Relaxed structures from a DFT study of these cases:
- an SnS-type monolayer of SnSe in its polar form
- an SnS-type monolayer of SnSe at the transition state of uniform polarization reversal

They can include metastable forms, forms that only their symmetry keeps from distorting, and reference structures, such as a clean host or a free molecule. Many lattices were held, and may come from another functional.

A free-standing sheet (2 Se and 2 Sn atoms), relaxed in r2SCAN+rVV10 with the lattice free:
4
Lattice="4.4813 0 0 0 4.1758 0 0 0 17" pbc="T T F"
Sn 2.626 2.088 7.039
Se 0.021 0 7.291
Se 2.262 2.088 9.709
Sn 0.385 0 9.961

A free-standing sheet (2 Se and 2 Sn atoms), relaxed in r2SCAN+rVV10:
4
Lattice="4.4813 0 0 0 4.1758 0 0 0 17" pbc="T T F"
Sn 2.444 2.088 7.106
Se 0.203 0 7.227
Se 2.444 2.088 9.773
Sn 0.203 0 9.894

A free-standing sheet (2 Se and 2 Sn atoms), relaxed in r2SCAN+rVV10:
4
Lattice="4.4813 0 0 0 4.1758 0 0 0 17" pbc="T T F"
Sn 2.625 2.088 7.019
Se 0.021 0 7.27
Se 2.262 2.088 9.688
Sn 0.386 0 9.94

A free-standing sheet (2 Se and 2 Sn atoms), relaxed in r2SCAN+rVV10:
4
Lattice="4.4813 0 0 0 4.1758 0 0 0 17" pbc="T T F"
Sn 2.444 2.19 7.091
Se 0.203 4.073 7.243
Se 2.444 1.985 9.757
Sn 0.203 0.102 9.909

A free-standing sheet (2 Se and 2 Sn atoms), relaxed in r2SCAN+rVV10:
4
Lattice="4.4813 0 0 0 4.1758 0 0 0 17" pbc="T T F"
Sn 2.198 2.088 7.052
Se 0.22 0 7.269
Se 2.427 2.088 9.731
Sn 0.449 0 9.948

A free-standing sheet (2 Se and 2 Sn atoms), relaxed in r2SCAN+rVV10 while held at one point of the path of reversal:
4
Lattice="4.4813 0 0 0 4.1758 0 0 0 17" pbc="T T F"
Sn 2.2 2.082 7.034
Se 0.22 0.003 7.246
Se 2.427 2.091 9.713
Sn 0.447 4.175 9.924

A free-standing sheet (2 Se and 2 Sn atoms), relaxed in PBEsol with the lattice free:
4
Lattice="4.2364 0 0 0 4.2372 0 0 0 17" pbc="T T F"
Se 0.189 0 7.158
Sn 2.314 2.119 7.151
Sn 0.196 0 9.849
Se 2.307 2.119 9.842

A free-standing sheet (2 Se and 2 Sn atoms), relaxed in PBEsol:
4
Lattice="4.2364 0 0 0 4.2372 0 0 0 17" pbc="T T F"
Se 0.192 0 7.158
Sn 2.31 2.119 7.151
Sn 0.192 0 9.849
Se 2.31 2.119 9.842

A free-standing sheet (2 Se and 2 Sn atoms), relaxed in LDA with the lattice free:
4
Lattice="4.1974 0 0 0 4.1981 0 0 0 17" pbc="T T F"
Sn 2.291 2.099 7.148
Se 0.189 0 7.175
Se 2.288 2.099 9.825
Sn 0.192 0 9.852

A free-standing sheet (2 Se and 2 Sn atoms), relaxed in LDA:
4
Lattice="4.1974 0 0 0 4.1981 0 0 0 17" pbc="T T F"
Sn 2.289 2.099 7.148
Se 0.19 0 7.175
Se 2.289 2.099 9.825
Sn 0.19 0 9.852
